Relaxed structures from a DFT study of one He atom in amorphous Zr2Al2O7

They can include metastable forms, forms that only their symmetry keeps from distorting, and reference structures, such as a clean host or a free molecule. Many lattices were held, and may come from another functional. Learned potentials proposed many of the starting structures, and made any amorphous part.

A cell of the film (20 Al, 70 O and 20 Zr atoms), relaxed in r2SCAN+rVV10:
110
Lattice="10.7148 -0.112 -0.1172 -0.1106 10.9551 0.1812 -0.1167 0.1838 10.5795" pbc="T T T"
O 9.436 2.441 0.087
O 8.88 7.269 0.144
O 4.956 0.797 0.165
O 7.815 10.608 0.24
Zr 9.922 0.301 0.444
O 6.914 5.375 0.555
O 1.365 7.55 0.567
O 9.536 5.056 0.917
O 3.649 9.013 0.997
Zr 3.047 0.383 1.052
O 2.819 5.224 1.222
O 0.837 3.262 1.347
Al 5.305 5.071 1.307
Al 8.212 6.196 1.489
O 7.539 2.993 1.607
O 4.803 6.715 1.559
O 0.953 10.965 1.659
Zr 5.558 8.553 1.753
O 9.573 9.355 1.982
Zr 2.79 7.133 2.135
O 3.258 2.246 2.168
Zr 9.602 3.323 2.157
O 9.731 1.194 2.298
O 7.401 7.576 2.39
Zr 2.208 3.938 2.72
O 5.22 4.269 2.846
Al 0.48 9.719 2.787
O 8.17 5.061 3.042
O 6.403 9.913 2.972
O 1.758 8.636 3.27
O 3.13 10.919 3.317
Zr 6.71 3.194 3.453
Zr 8.346 9.032 3.543
O 5.532 1.53 3.597
O 0.276 4.23 3.599
O 4.279 8.109 3.599
O 2.45 5.874 3.735
Al 3.654 1.585 3.833
Al 9.526 0.911 4.016
O 8.912 2.652 4.099
Al 6.204 0.013 4.236
O 10.468 10.219 4.174
Al 3.101 9.43 4.275
O 2.377 2.839 4.502
Al 8.214 5.924 4.535
O 9.233 7.382 4.529
O 7.992 10.908 4.576
O 6.544 6.094 5.137
O 4.679 9.928 5.158
O 7.185 8.683 5.319
Zr -0.084 3.563 5.447
O 10.596 1.212 5.481
Al 2.401 6 5.537
Zr 5.363 7.822 5.489
O 3.801 1.342 5.63
O 6.814 3.376 5.575
O 9.306 5.164 5.735
O 3.883 4.833 5.891
O 2.082 9.768 5.861
O 6.383 0.593 6.002
Al 0.427 10.487 5.951
O 1.092 7.203 6.123
Al 10.083 7.273 6.142
O 1.405 4.627 6.176
O 3.456 7.435 6.171
O 9.907 9.11 6.504
Zr 2.94 3.053 6.61
Zr 5.73 4.816 6.634
Zr 7.585 9.944 6.875
O 9.317 3.019 7.095
Al 2.162 8.352 7.068
Zr 4.405 10.893 7.11
O 5.684 9.084 7.247
Zr 7.164 2.158 7.261
O 8.663 0.661 7.418
Al 10.275 1.441 7.408
O 5.147 2.953 7.478
Al 9.031 4.867 7.509
O 1.143 2.489 7.585
O 5.633 6.591 7.588
O 9.621 6.609 7.769
O 0.528 10.912 7.761
O 7.348 4.433 8.031
O 3.353 1.26 8.059
O 6.074 0.324 8.334
O 3.394 9.19 8.258
Al 10.243 9.391 8.316
O 8.27 8.961 8.434
O 3.143 4.123 8.525
O 0.972 8.344 8.613
Al 1.744 0.931 8.812
Zr 5.057 7.962 8.859
O 9.601 4.599 9.169
O 0.005 1.41 9.396
Zr 4.342 2.674 9.425
O 6.735 2.399 9.505
O 3.39 7.071 9.589
O 1.215 5.317 9.721
Zr 10.46 6.606 9.814
Al 3.002 5.341 9.924
Al 6.424 0.694 10.02
Zr 0.484 3.4 9.967
Al 2.283 8.771 9.978
O 9.909 9.744 10.002
O 2.067 10.547 10.062
O 2.357 2.147 10.18
Zr 7.823 4.021 10.204
Al 8.159 9.065 10.217
O 6.26 8.679 10.37
O 4.579 4.417 10.463

A cell of the film with one added He (20 Al, 1 He, 70 O and 20 Zr atoms), relaxed in r2SCAN+rVV10:
111
Lattice="10.8257 0.3642 -0.146 0.3606 10.7993 0.1118 -0.1479 0.1158 10.9302" pbc="T T T"
O 4.223 10.723 0.092
O 1.822 1.608 0.184
O 6.294 4.76 0.209
O 6.783 1.07 0.312
Zr 4.917 8.798 0.257
Al 7.595 10.205 0.29
O 3.492 7.039 0.39
O 10.939 4.08 0.503
Al 10.78 2.212 0.625
Zr 7.341 2.851 0.659
O 9.16 9.671 1.031
Al 7.404 5.767 1.213
Al 4.22 2.629 1.325
O 3.387 4.215 1.317
O 9.107 2.279 1.448
O 1.309 5.996 1.532
O 6.556 9.288 1.481
O 0.431 10.715 1.55
Zr 2.524 10.817 1.468
Al 2.546 7.286 1.94
O 5.753 2.907 2.122
O 8.051 4.438 2.062
O 6.361 6.838 2.086
O 3.666 9.002 2.111
Zr 1.531 4.045 2.336
O 3.411 1.532 2.404
He 5.75 0.451 2.825
O 0.539 2.228 2.79
O 8.905 7.601 2.82
O 1.366 8.346 2.83
Zr 10.262 9.55 2.813
Al 7.275 8.449 2.861
Zr 9.395 3.391 3.216
O 10.603 5.094 3.158
O 3.687 6.691 3.301
Al 5.42 6.505 3.53
O 2.181 10.782 3.636
O 8.084 9.88 3.7
O 9.906 0.423 3.789
Al 5.992 3.133 3.833
Al 2.959 9.178 3.816
O 2.489 4.439 4.004
Al 3.395 1.11 4.157
O 5.946 4.934 4.221
O 7.525 2.306 4.294
Zr 9.793 6.562 4.322
O 6.11 8.032 4.262
Al 0.626 0.978 4.486
O 8.625 4.885 4.64
O 4.305 10.175 4.625
O 4.782 2.164 4.746
O 10.417 8.62 4.755
Zr 8.194 0.37 4.968
O 10.195 2.531 4.972
Zr 2.758 5.989 5.138
O 2.594 8.163 5.22
O 2.139 1.82 5.27
Al 5.658 9.37 5.375
O 0.764 6.096 5.646
O 8.361 7.007 5.917
O 6.561 10.819 5.89
Zr 7.201 5.276 6.003
O 0.995 10.541 6.129
O 4.613 6.112 6.284
Zr 0.947 8.506 6.371
Al 9.895 3.071 6.559
Zr 5.485 1.827 6.729
O 5.873 3.837 6.742
O 2.589 4.581 6.719
O 8.794 9.858 6.693
Al 2.135 2.726 6.813
O 8.529 4.007 7.007
O 5.669 8.692 7.024
Al 8.944 8.154 7.103
O 0.524 3.491 7.216
Al 4.304 4.506 7.266
O 9.78 1.592 7.485
O 10.571 7.647 7.484
O 3.8 2.764 7.636
O 2.335 7.247 7.63
Al 0.467 0.319 7.696
O 7.237 1.415 7.661
Zr 0.793 5.474 7.758
Zr 4.493 7.412 8.032
O 1.82 1.349 8.076
O 4.812 0.508 8.162
O 7.163 5.765 8.246
Zr 7.037 10.159 8.151
O 7.975 8.263 8.53
O 0.752 9.535 8.543
Al 8.398 4.582 8.659
O 4.169 5.386 8.767
Al 8.618 1.605 8.902
O 9.943 5.389 8.887
O 3.669 8.771 9.24
Zr 3.394 1.391 9.443
Al 7.281 7.019 9.496
O 8.044 3.189 9.638
Zr 1.774 7.988 9.62
O 8.583 10.711 9.571
O 1.462 5.852 9.67
O 10.081 1.505 10.01
O 5.568 7.184 9.955
O 6.333 9.622 9.985
O 10.705 8.153 10.395
O 4.28 2.895 10.471
Zr 10.47 10.262 10.577
Zr 4.268 5.315 10.734
Zr 10.563 6.117 10.773
O 8.314 6.477 10.85
O 1.741 9.493 10.98

A cell of the film with one added He (20 Al, 1 He, 70 O and 20 Zr atoms), relaxed in r2SCAN+rVV10:
111
Lattice="10.8257 0.3642 -0.146 0.3606 10.7993 0.1118 -0.1479 0.1158 10.9302" pbc="T T T"
O 4.216 10.712 0.082
O 1.823 1.607 0.188
O 6.287 4.753 0.223
O 6.78 1.082 0.275
Zr 4.918 8.788 0.261
Al 7.582 10.214 0.303
O 3.493 7.027 0.393
O 10.94 4.079 0.501
Al 10.784 2.212 0.626
Zr 7.347 2.854 0.655
O 9.15 9.677 1.033
Al 7.399 5.77 1.213
Al 4.233 2.613 1.329
O 3.401 4.202 1.336
O 9.109 2.28 1.449
O 1.312 5.991 1.526
O 6.53 9.334 1.509
O 0.429 10.711 1.549
Zr 2.523 10.811 1.464
Al 2.542 7.286 1.936
O 5.769 2.871 2.127
O 8.049 4.442 2.063
O 6.353 6.855 2.07
O 3.654 8.99 2.101
Zr 1.533 4.046 2.335
O 3.433 1.501 2.397
O 0.545 2.228 2.787
O 8.895 7.62 2.824
O 1.353 8.341 2.823
Zr 10.26 9.556 2.813
Al 7.264 8.467 2.864
Zr 9.397 3.395 3.216
O 10.602 5.098 3.153
O 3.687 6.695 3.302
Al 5.421 6.501 3.521
O 2.183 10.773 3.638
O 8.053 9.902 3.709
O 9.897 0.433 3.782
Al 5.998 3.123 3.835
Al 2.967 9.171 3.808
O 2.482 4.445 4.008
Al 3.411 1.095 4.15
O 5.944 4.928 4.209
O 7.534 2.313 4.31
Zr 9.791 6.568 4.317
O 6.121 8.013 4.268
Al 0.628 0.977 4.484
O 8.621 4.894 4.633
O 4.333 10.16 4.593
O 4.791 2.153 4.746
O 10.407 8.63 4.755
Zr 8.192 0.377 4.975
O 10.207 2.543 4.969
Zr 2.758 5.996 5.138
O 2.586 8.168 5.214
O 2.153 1.806 5.269
Al 5.678 9.363 5.371
O 0.761 6.104 5.644
O 8.368 7.008 5.92
O 6.557 10.819 5.909
Zr 7.198 5.282 5.995
O 0.962 10.551 6.125
O 4.617 6.11 6.283
Zr 0.94 8.514 6.366
Al 9.894 3.08 6.554
Zr 5.49 1.829 6.736
O 5.874 3.839 6.737
O 2.589 4.582 6.715
O 8.792 9.859 6.696
Al 2.136 2.725 6.808
O 8.529 4.019 6.999
O 5.674 8.686 7.024
He 3.35 10.056 7.033
Al 8.947 8.155 7.105
O 0.526 3.495 7.212
Al 4.304 4.503 7.262
O 9.775 1.606 7.487
O 10.577 7.654 7.485
O 3.799 2.761 7.632
O 2.342 7.25 7.624
Al 0.457 0.328 7.696
O 7.244 1.42 7.658
Zr 0.795 5.477 7.753
Zr 4.503 7.401 8.037
O 1.818 1.351 8.075
O 4.83 0.519 8.19
O 7.158 5.772 8.243
Zr 7.043 10.159 8.158
O 7.982 8.264 8.534
O 0.758 9.54 8.536
Al 8.397 4.59 8.652
O 4.17 5.377 8.767
Al 8.618 1.611 8.904
O 9.943 5.396 8.881
O 3.676 8.753 9.253
Zr 3.392 1.395 9.447
Al 7.282 7.024 9.498
O 8.049 3.199 9.636
Zr 1.772 7.989 9.613
O 8.587 10.713 9.566
O 1.463 5.852 9.666
O 10.081 1.505 10.012
O 5.569 7.172 9.961
O 6.345 9.599 9.998
O 10.703 8.152 10.394
O 4.277 2.898 10.474
Zr 10.463 10.26 10.576
Zr 4.262 5.306 10.737
Zr 10.563 6.115 10.768
O 8.313 6.473 10.851
O 1.734 9.491 10.974

A cell of the film with one added He (20 Al, 1 He, 70 O and 20 Zr atoms), relaxed in r2SCAN+rVV10:
111
Lattice="10.8257 0.3642 -0.146 0.3606 10.7993 0.1118 -0.1479 0.1158 10.9302" pbc="T T T"
O 4.213 10.709 0.085
O 1.807 1.602 0.229
O 6.291 4.759 0.219
O 6.783 1.083 0.282
Zr 4.917 8.788 0.262
Al 7.579 10.215 0.305
O 3.502 7.029 0.396
O 10.936 4.087 0.505
Al 10.782 2.214 0.639
Zr 7.346 2.856 0.656
O 9.142 9.676 1.036
Al 7.402 5.776 1.212
Al 4.231 2.599 1.318
O 3.393 4.188 1.314
O 9.106 2.281 1.457
O 1.316 5.994 1.526
O 6.525 9.335 1.509
Zr 2.516 10.804 1.473
O 0.418 10.702 1.562
Al 2.548 7.288 1.939
O 5.763 2.881 2.121
O 8.05 4.448 2.063
O 6.354 6.857 2.071
O 3.661 8.985 2.11
Zr 1.533 4.046 2.329
O 3.444 1.49 2.4
O 0.539 2.229 2.795
O 8.892 7.616 2.825
O 1.359 8.34 2.829
Zr 10.259 9.549 2.812
Al 7.262 8.471 2.864
Zr 9.396 3.401 3.218
O 10.604 5.101 3.155
O 3.689 6.684 3.301
Al 5.423 6.505 3.522
O 2.183 10.773 3.638
O 8.058 9.903 3.701
O 9.906 0.417 3.792
Al 5.993 3.128 3.83
Al 2.966 9.173 3.815
O 2.486 4.438 4.003
Al 3.408 1.097 4.152
O 5.946 4.932 4.211
O 7.526 2.314 4.305
Zr 9.792 6.567 4.318
O 6.114 8.023 4.267
Al 0.628 0.978 4.48
O 8.625 4.89 4.638
O 4.32 10.166 4.617
O 4.789 2.157 4.745
O 10.41 8.622 4.756
Zr 8.192 0.382 4.967
O 10.19 2.525 4.97
Zr 2.762 5.986 5.136
O 2.597 8.16 5.217
O 2.146 1.816 5.26
Al 5.668 9.366 5.379
O 0.765 6.099 5.644
O 8.364 7.01 5.915
O 6.561 10.817 5.905
Zr 7.2 5.28 5.999
O 0.996 10.543 6.124
O 4.618 6.107 6.287
Zr 0.949 8.508 6.363
Al 9.894 3.075 6.555
Zr 5.494 1.828 6.726
O 5.877 3.838 6.739
O 2.592 4.58 6.719
O 8.797 9.864 6.691
Al 2.139 2.722 6.801
O 8.531 4.015 7.003
O 5.67 8.688 7.029
Al 8.949 8.159 7.096
O 0.527 3.494 7.196
Al 4.308 4.502 7.267
O 9.786 1.601 7.492
O 10.575 7.652 7.48
O 3.805 2.756 7.624
O 2.338 7.249 7.621
Al 0.469 0.322 7.688
O 7.244 1.421 7.66
Zr 0.794 5.48 7.75
Zr 4.491 7.408 8.033
O 1.831 1.339 8.066
O 4.825 0.502 8.168
O 7.164 5.77 8.243
Zr 7.05 10.159 8.154
O 7.984 8.265 8.525
O 0.747 9.539 8.534
Al 8.402 4.59 8.655
O 4.16 5.376 8.772
Al 8.622 1.613 8.905
O 9.951 5.388 8.885
O 3.666 8.768 9.242
Zr 3.414 1.368 9.428
He 1.804 3.515 9.514
Al 7.279 7.028 9.492
O 8.048 3.199 9.637
Zr 1.761 8.005 9.608
O 8.587 10.716 9.566
O 1.445 5.896 9.667
O 10.078 1.512 10.022
O 5.565 7.178 9.951
O 6.345 9.603 9.995
O 10.689 8.166 10.403
O 4.29 2.869 10.467
Zr 10.455 10.267 10.584
Zr 4.268 5.311 10.739
Zr 10.559 6.132 10.771
O 8.31 6.482 10.847
O 1.731 9.493 10.98

A cell of the film with one added He (20 Al, 1 He, 70 O and 20 Zr atoms), relaxed in r2SCAN+rVV10:
111
Lattice="10.8257 0.3642 -0.146 0.3606 10.7993 0.1118 -0.1479 0.1158 10.9302" pbc="T T T"
O 4.209 10.725 0.105
O 1.803 1.619 0.212
O 6.279 4.763 0.237
O 6.778 1.091 0.293
Zr 4.911 8.802 0.275
Al 7.579 10.223 0.311
O 3.48 7.046 0.401
O 10.921 4.088 0.533
Al 10.767 2.22 0.653
Zr 7.343 2.861 0.68
O 9.144 9.686 1.052
Al 7.392 5.78 1.222
Al 4.222 2.626 1.338
O 3.387 4.213 1.34
O 9.098 2.288 1.488
O 1.301 6.005 1.543
O 6.522 9.349 1.518
Zr 2.515 10.828 1.484
O 0.419 10.72 1.575
Al 2.53 7.303 1.953
O 5.757 2.887 2.14
O 8.047 4.46 2.08
O 6.351 6.871 2.077
O 3.646 9.002 2.122
O 3.422 1.52 2.413
Zr 1.525 4.06 2.353
O 0.533 2.243 2.823
O 8.885 7.633 2.835
Zr 10.255 9.582 2.832
O 1.347 8.351 2.858
Al 7.254 8.489 2.876
Zr 9.386 3.415 3.249
O 10.599 5.117 3.19
O 3.684 6.693 3.297
Al 5.418 6.52 3.524
O 8.051 9.919 3.714
O 2.174 10.792 3.65
O 9.892 0.452 3.811
Al 5.984 3.138 3.849
Al 2.963 9.196 3.831
O 2.491 4.439 4.016
Al 3.399 1.119 4.166
O 5.925 4.946 4.222
O 7.521 2.331 4.325
Zr 9.779 6.602 4.319
O 6.095 8.044 4.267
Al 0.622 0.998 4.5
O 4.319 10.195 4.616
O 8.602 4.92 4.651
O 4.779 2.171 4.761
O 10.387 8.652 4.775
Zr 8.179 0.392 4.988
O 10.198 2.557 5.004
Zr 2.781 6 5.134
O 2.633 8.185 5.243
O 2.141 1.824 5.285
Al 5.655 9.382 5.386
O 0.814 6.179 5.622
O 8.31 7.049 5.911
O 6.549 10.832 5.916
Zr 7.174 5.287 6.012
O 0.993 10.539 6.134
O 4.625 6.119 6.31
Zr 0.957 8.496 6.37
He 9.886 5.558 6.519
Al 9.893 3.058 6.604
Zr 5.479 1.834 6.747
O 5.856 3.843 6.749
O 2.585 4.59 6.722
O 8.778 9.88 6.712
Al 2.131 2.724 6.83
O 8.491 3.969 7.023
O 5.657 8.706 7.037
Al 8.935 8.173 7.101
O 0.531 3.485 7.257
Al 4.295 4.512 7.284
O 9.781 1.577 7.518
O 10.564 7.646 7.477
Al 0.47 0.305 7.701
O 7.229 1.424 7.684
O 3.789 2.771 7.655
O 2.335 7.249 7.656
Zr 0.828 5.488 7.775
O 1.822 1.334 8.087
Zr 4.491 7.423 8.05
O 4.809 0.514 8.185
Zr 7.032 10.165 8.166
O 7.163 5.77 8.255
O 7.972 8.269 8.536
O 0.753 9.527 8.553
Al 8.39 4.579 8.669
O 4.155 5.39 8.784
Al 8.607 1.608 8.928
O 9.942 5.381 8.906
O 3.664 8.781 9.26
Zr 3.39 1.391 9.455
Al 7.277 7.029 9.503
Zr 1.769 7.997 9.644
O 8.577 10.71 9.585
O 8.04 3.197 9.662
O 1.457 5.856 9.688
O 10.06 1.511 10.046
O 5.562 7.186 9.966
O 6.333 9.614 10.008
O 10.694 8.157 10.409
O 4.267 2.901 10.484
Zr 10.455 10.267 10.596
Zr 4.254 5.316 10.751
Zr 10.546 6.12 10.781
O 8.304 6.487 10.862
O 1.724 9.5 11

A cell of the film with one added He (20 Al, 1 He, 70 O and 20 Zr atoms), relaxed in r2SCAN+rVV10:
111
Lattice="10.8257 0.3642 -0.146 0.3606 10.7993 0.1118 -0.1479 0.1158 10.9302" pbc="T T T"
O 4.218 10.697 0.086
O 1.818 1.604 0.189
O 6.299 4.739 0.208
O 6.711 1.074 0.349
Zr 4.918 8.768 0.264
Al 7.56 10.222 0.31
O 3.472 7.023 0.384
O 10.933 4.061 0.501
Al 10.779 2.203 0.622
Zr 7.34 2.837 0.659
O 9.131 9.669 1.054
Al 7.406 5.758 1.206
Al 4.238 2.599 1.319
O 3.401 4.187 1.32
O 9.103 2.257 1.44
O 1.318 5.956 1.538
O 6.519 9.314 1.513
Zr 2.524 10.805 1.46
O 0.423 10.694 1.568
Al 2.537 7.257 1.947
O 5.758 2.893 2.128
O 8.058 4.431 2.058
O 6.346 6.831 2.064
O 3.633 8.968 2.1
Zr 1.543 4.015 2.33
O 3.429 1.496 2.392
O 0.536 2.204 2.783
O 8.884 7.59 2.821
O 1.343 8.31 2.835
Zr 10.242 9.521 2.839
Al 7.255 8.45 2.867
O 10.605 5.072 3.145
Zr 9.399 3.372 3.213
O 3.687 6.654 3.292
Al 5.421 6.484 3.52
O 2.171 10.761 3.617
O 8.049 9.875 3.714
O 9.879 0.407 3.786
Al 5.986 3.111 3.835
Al 2.944 9.16 3.809
O 2.492 4.403 4.001
Al 3.396 1.089 4.144
O 5.955 4.915 4.214
O 7.518 2.296 4.308
Zr 9.791 6.534 4.308
O 6.09 8.013 4.252
Al 0.619 0.951 4.471
O 8.648 4.845 4.645
O 4.3 10.159 4.594
O 4.777 2.142 4.741
O 10.386 8.595 4.765
Zr 8.172 0.364 4.98
O 10.199 2.508 4.968
Zr 2.762 5.96 5.129
O 2.603 8.138 5.215
O 2.138 1.795 5.258
Al 5.64 9.353 5.36
O 0.77 6.077 5.625
O 8.302 6.981 5.855
O 6.536 10.798 5.891
Zr 7.206 5.223 5.994
O 0.991 10.509 6.08
O 4.611 6.08 6.281
Zr 0.954 8.465 6.372
Al 9.906 3.031 6.561
Zr 5.482 1.803 6.722
O 5.866 3.808 6.73
O 2.586 4.553 6.708
O 8.766 9.838 6.697
Al 2.138 2.706 6.8
O 8.538 3.963 7.01
Al 8.888 8.116 7.034
O 5.611 8.689 7.008
O 0.526 3.467 7.217
Al 4.3 4.478 7.261
O 10.515 7.59 7.43
O 9.806 1.541 7.484
Al 0.508 0.277 7.647
O 7.257 1.391 7.616
O 3.8 2.737 7.63
O 2.326 7.198 7.63
Zr 0.785 5.455 7.753
Zr 4.485 7.382 8.021
O 1.832 1.326 8.059
O 4.825 0.495 8.183
O 7.158 5.712 8.239
Zr 7.012 10.139 8.158
O 7.876 8.208 8.449
O 0.903 9.469 8.433
Al 8.404 4.547 8.657
O 4.162 5.351 8.765
He 9.755 9.188 8.792
Al 8.621 1.583 8.887
O 9.941 5.362 8.893
O 3.686 8.741 9.247
Zr 3.388 1.373 9.445
Al 7.259 6.977 9.481
O 8.043 3.154 9.635
Zr 1.801 7.976 9.634
O 8.512 10.748 9.624
O 1.452 5.833 9.665
O 10.084 1.476 10.011
O 5.553 7.142 9.956
O 6.334 9.577 10.005
O 4.276 2.881 10.463
O 10.757 8.141 10.461
Zr 10.453 10.261 10.633
Zr 4.269 5.292 10.731
Zr 10.57 6.097 10.773
O 8.31 6.474 10.837
O 1.722 9.54 10.933

A cell of the film with one added He (20 Al, 1 He, 70 O and 20 Zr atoms), relaxed in r2SCAN+rVV10:
111
Lattice="10.8683 -0.01 0.0486 -0.01 10.9929 -0.0074 0.0486 -0.0073 10.4312" pbc="T T T"
Al 2.064 6.792 0.185
O 5.614 10.26 0.188
Al 2.637 1.587 0.321
O 3.825 6.148 0.268
O 0.259 7.183 0.339
O 2.466 8.544 0.334
Zr 7.615 10.087 0.36
O 2.017 3.188 0.946
O 10.823 4.621 1.043
O 9.442 9.068 1.136
O 6.886 3.918 1.23
Al 7.228 6.582 1.404
Zr 3.902 10.01 1.448
O 3.87 1.225 1.584
Zr 0.675 9.185 1.617
Zr 8.264 2.399 1.744
Al 10.609 6.167 1.85
O 7.688 0.361 1.954
O 1.873 6.066 2.014
O 8.871 6.484 1.997
O 7.089 8.33 1.951
Zr 3.973 5.933 2.187
O 4.314 8.093 2.222
O 2.059 10.34 2.282
O 10.211 2.385 2.431
Zr 1.047 3.654 2.593
O 4.53 3.977 2.572
O 6.068 6.025 2.659
Al 4.536 2.192 2.845
Al 6.32 4.213 2.946
O 0.124 7.633 2.973
O 5.29 10.431 2.997
Zr 8.885 8.44 3.145
O 6.318 2.136 3.167
O 10.309 10.068 3.239
O 8.091 3.91 3.421
Al 6.853 0.257 3.563
O 10.663 5.196 3.633
O 1.417 1.977 3.752
Zr 5.537 8.487 3.758
Zr 10.544 0.921 3.879
O 8.541 1.307 4.146
O 2.323 4.391 4.156
O 3.534 6.635 4.176
O 7.407 9.535 4.188
Al 9.002 5.153 4.29
Zr 1.431 6.452 4.338
O 3.94 1.965 4.451
O 8.465 6.814 4.559
He 2.131 10.395 4.662
O 6.004 4.203 4.874
Zr 7.413 2.644 5.24
Al 2.401 2.741 5.162
O 4.439 9.471 5.241
O 6.421 0.638 5.353
Zr 4.38 5.27 5.445
O 5.91 7.165 5.479
O 1.422 8.084 5.562
O 10.727 0.311 5.835
O 8.747 4.314 5.851
O 9.181 8.854 5.861
Zr 4.38 0.584 5.962
Al 7.708 7.558 6.019
O 0.737 2.958 6.05
O 1.217 5.744 6.29
O 2.509 1.28 6.364
O 3.425 3.821 6.404
Zr 0.149 9.372 6.511
Zr 7.96 10.502 6.695
O 8.266 1.648 6.797
Al 0.814 1.359 6.96
O 3.735 6.483 6.972
Zr 4.716 8.457 6.992
O 6.858 8.851 7.023
Al 0.89 4.275 7.183
O 5.042 1.949 7.361
Al 1.885 7.085 7.359
Al 8.764 4.852 7.538
O 8.042 6.508 7.506
O 4.637 10.393 7.67
O 0.24 7.771 7.891
O 2.763 8.612 7.886
O 1.163 10.753 7.95
Al 3.774 3.184 8.076
O 9.609 9.972 8.104
O 10.463 1.776 8.33
O 10.346 4.594 8.267
O 7.623 3.898 8.44
O 1.89 3.526 8.45
O 7.199 0.06 8.557
O 5.312 7.356 8.687
Zr 8.279 1.89 8.83
O 4.907 4.478 8.805
Al 4.078 6.055 8.889
O 2.239 6.229 8.933
Al 7 7.081 8.871
Zr 5.146 0.709 9.176
Al 2.196 9.691 9.168
Al 10.732 0.261 9.328
O 3.776 2.176 9.509
Zr 9.984 8.279 9.496
O 7.968 8.303 9.638
O 6.528 2.166 9.926
Zr 0.352 3.289 9.915
Al 6.474 4.078 9.857
O 0.511 9.717 10.005
O 3.21 10.853 10.026
O 9.126 0.396 10.195
O 6.955 5.92 10.204
O 0.949 1.305 10.326
O 9.192 2.917 10.425

A cell of the film with one added He (20 Al, 1 He, 70 O and 20 Zr atoms), relaxed in r2SCAN+rVV10:
111
Lattice="10.8683 -0.01 0.0486 -0.01 10.9929 -0.0074 0.0486 -0.0073 10.4312" pbc="T T T"
Al 2.073 6.809 0.199
O 5.613 10.269 0.191
Al 2.641 1.601 0.32
O 3.824 6.15 0.275
O 2.485 8.562 0.34
O 0.286 7.223 0.377
Zr 7.611 10.094 0.353
O 2.023 3.209 0.931
O 10.837 4.645 1.026
O 9.436 9.069 1.134
O 6.892 3.914 1.224
Al 7.215 6.589 1.41
Zr 3.898 10.011 1.46
O 3.845 1.221 1.601
Zr 0.683 9.192 1.637
Zr 8.272 2.395 1.735
Al 10.614 6.179 1.862
O 7.688 0.358 1.953
O 1.878 6.081 2.032
O 8.867 6.486 1.992
O 7.083 8.335 1.956
Zr 3.978 5.931 2.193
O 4.325 8.088 2.222
O 10.213 2.4 2.432
O 2.088 10.277 2.387
Zr 1.052 3.666 2.582
O 4.535 3.972 2.558
O 6.07 6.021 2.668
Al 4.541 2.191 2.842
Al 6.322 4.208 2.94
O 0.114 7.645 2.989
O 5.294 10.432 3.003
Zr 8.879 8.448 3.14
O 6.323 2.135 3.161
O 10.295 10.091 3.22
O 8.09 3.911 3.413
Al 6.859 0.255 3.563
O 10.665 5.203 3.627
O 1.434 1.975 3.715
Zr 5.533 8.487 3.763
Zr 10.555 0.93 3.883
O 8.546 1.31 4.141
O 2.33 4.39 4.151
O 3.538 6.634 4.183
O 7.41 9.535 4.195
Al 8.997 5.162 4.275
Zr 1.437 6.464 4.335
O 3.958 1.974 4.451
O 8.461 6.821 4.558
O 5.997 4.199 4.871
Al 2.404 2.72 5.137
Zr 7.414 2.644 5.23
O 4.411 9.467 5.235
O 6.425 0.635 5.353
Zr 4.368 5.256 5.448
O 5.904 7.17 5.483
O 1.422 8.095 5.56
O 10.719 0.293 5.833
O 8.74 4.316 5.833
Zr 4.373 0.565 5.944
O 9.182 8.852 5.88
O 0.74 2.933 6.023
Al 7.703 7.56 6.022
O 2.486 1.222 6.3
O 1.221 5.743 6.285
O 3.41 3.801 6.397
Zr 0.155 9.365 6.524
Zr 7.96 10.502 6.697
O 8.263 1.655 6.796
Al 0.813 1.342 6.951
O 3.727 6.472 6.979
Zr 4.704 8.453 6.988
O 6.849 8.857 7.02
Al 0.901 4.253 7.15
O 5.018 1.938 7.356
Al 1.88 7.073 7.376
Al 8.763 4.849 7.517
O 8.03 6.505 7.506
O 4.629 10.386 7.668
O 0.234 7.758 7.906
O 2.753 8.605 7.893
O 1.168 10.754 7.959
Al 3.777 3.182 8.075
O 9.616 9.971 8.127
O 10.353 4.557 8.219
O 10.468 1.769 8.325
O 1.895 3.506 8.428
O 7.628 3.914 8.447
O 7.203 0.062 8.558
O 5.3 7.365 8.685
Zr 8.285 1.901 8.827
O 4.903 4.48 8.798
Al 4.075 6.056 8.895
O 2.233 6.224 8.95
Al 6.987 7.083 8.874
Zr 5.144 0.708 9.168
Al 2.2 9.695 9.176
Al 10.734 0.267 9.337
O 3.789 2.186 9.519
Zr 9.984 8.294 9.512
O 7.963 8.299 9.641
O 6.528 2.17 9.915
Zr 0.359 3.299 9.9
Al 6.466 4.084 9.856
He 9.334 5.952 9.866
O 0.519 9.732 10.024
O 3.206 10.865 10.036
O 9.125 0.418 10.206
O 6.9 5.93 10.217
O 0.95 1.317 10.335
O 9.203 2.935 10.417
